Relaxed surfaces of Mg2RhSi2 (C2/m)

Miller indices refer to the conventional cell with roughly a = 9.8 Å, b = 4.1 Å, c = 9.5 Å, beta = 117.5°. A slab's termination, or an adsorbate's site, needn't be the most stable one. Unless it was free, the lattice is the bulk crystal's, which may come from another functional.

A (20-1) slab (12 Mg, 6 Rh and 12 Si atoms), relaxed in r2SCAN:
30
Lattice="4.0484 0 0 2.0242 8.4116 0 0 0 27.3561" pbc="T T F"
Mg 2.024 1.201 7.404
Si 2.024 7.446 7.377
Mg 2.024 4.731 7.586
Si 4.048 2.882 8.044
Rh 4.048 6.918 8.376
Rh 4.048 0.679 9.142
Si 4.048 4.762 9.519
Si 2.024 0.038 10.178
Mg 2.024 2.846 10.18
Mg 2.024 6.428 10.405
Mg 4.048 0.93 12.066
Mg 4.048 4.539 12.343
Si 4.048 7.355 12.28
Si 2.024 2.576 12.982
Rh 2.024 6.633 13.222
Rh 2.024 0.437 14.134
Si 2.024 4.494 14.374
Mg 4.048 2.531 15.013
Si 2.024 8.127 15.076
Mg 4.048 6.14 15.29
Mg 2.024 0.642 16.951
Mg 2.024 4.224 17.176
Si 2.024 7.032 17.178
Si 4.048 2.308 17.838
Rh 4.048 6.391 18.214
Rh 4.048 0.152 18.98
Si 4.048 4.188 19.312
Mg 2.024 2.339 19.77
Mg 2.024 5.869 19.952
Si 4.048 8.036 19.979

A (001) slab (8 Mg, 4 Rh and 8 Si atoms), relaxed in r2SCAN:
20
Lattice="4.0484 0 0 2.0242 4.9046 0 0 0 29.3372" pbc="T T F"
Si 4.048 1.982 7.22
Mg 2.024 3.986 7.218
Mg 2.024 1.188 8.908
Rh 4.048 3.247 9.328
Si 2.024 4.266 9.961
Si 4.048 1.54 10.939
Rh 2.024 2.54 11.61
Mg 4.048 4.605 11.969
Si 2.024 3.779 13.677
Mg 4.048 1.727 13.758
Mg 4.048 4.558 15.579
Si 2.024 2.506 15.66
Mg 4.048 1.68 17.368
Rh 2.024 3.745 17.727
Si 4.048 4.745 18.398
Si 2.024 2.019 19.376
Rh 4.048 3.038 20.01
Mg 4.048 0.192 20.429
Mg 2.024 2.299 22.119
Si 4.048 4.303 22.117

A (31-1) slab (20 Mg, 10 Rh and 20 Si atoms), relaxed in r2SCAN:
50
Lattice="7.8059 0 0 1.8639 8.4486 0 0 0 26.0441" pbc="T T F"
Rh 1.301 1.066 7.392
Si 6.893 0.543 7.607
Mg 4.164 1.299 7.63
Si 1.325 5.121 7.662
Si 2.177 3.042 8.18
Mg 7.202 3.16 8.153
Mg 4.008 5 8.203
Si 4.347 7.695 8.17
Mg 7.004 6.62 8.416
Rh 2.056 7.104 8.637
Rh 5.922 0.668 9.735
Mg 1.058 1.047 10.032
Si 5.931 4.718 10.128
Si 5.585 8.395 10.111
Mg 8.807 4.573 10.484
Mg 3.886 2.73 10.597
Si 8.929 7.355 10.804
Si 6.737 2.629 10.891
Mg 3.846 6.383 10.941
Rh 6.721 6.658 11.309
Rh 2.812 0.405 12.227
Mg 5.685 0.722 12.619
Si 2.792 4.438 12.614
Si 2.468 8.147 12.608
Mg 5.643 4.335 12.971
Mg 0.741 2.463 13.073
Si 3.593 2.36 13.43
Mg 8.505 6.076 13.425
Si 5.781 7.099 13.436
Rh 3.573 6.393 13.817
Rh 7.47 0.14 14.735
Mg 2.539 0.415 15.103
Si 7.453 4.168 15.153
Si 7.125 7.891 15.24
Mg 2.499 4.067 15.447
Mg 5.383 2.225 15.56
Si 8.259 2.08 15.916
Si 2.664 6.852 15.933
Mg 5.326 5.751 16.013
Rh 8.269 6.13 16.309
Rh 6.192 8.143 17.407
Mg 7.186 0.178 17.628
Mg 2.376 1.798 17.842
Mg 6.988 3.638 17.891
Si 4.207 3.756 17.864
Si 3.901 7.551 17.874
Si 5.06 1.677 18.382
Mg 2.22 5.499 18.414
Si 7.297 6.255 18.437
Rh 5.083 5.731 18.652

A (10-1) slab (12 Mg, 6 Rh and 12 Si atoms), relaxed in r2SCAN:
30
Lattice="4.0484 0 0 0 9.9661 0 0 0 25.5092" pbc="T T F"
Mg 0 9.229 7.295
Rh 0 2.063 7.65
Si 0 4.428 7.632
Si 2.024 0.988 7.748
Mg 2.024 6.336 8.136
Si 2.024 8.942 9.157
Mg 2.024 3.362 9.297
Rh 0 7.827 9.726
Si 0 5.373 9.81
Mg 0 0.872 10.03
Mg 2.024 6.424 11.364
Rh 2.024 9.383 11.532
Si 2.024 1.84 11.689
Si 0 8.308 12.044
Mg 0 3.861 12.109
Mg 0 0.825 13.4
Si 0 6.344 13.465
Si 2.024 2.846 13.82
Rh 2.024 5.269 13.977
Mg 2.024 8.228 14.146
Mg 0 3.813 15.479
Si 0 9.279 15.699
Rh 0 6.825 15.783
Mg 2.024 1.324 16.212
Si 2.024 5.71 16.352
Mg 2.024 8.316 17.373
Si 2.024 3.698 17.761
Si 0 0.257 17.878
Rh 0 2.623 17.859
Mg 0 5.423 18.214
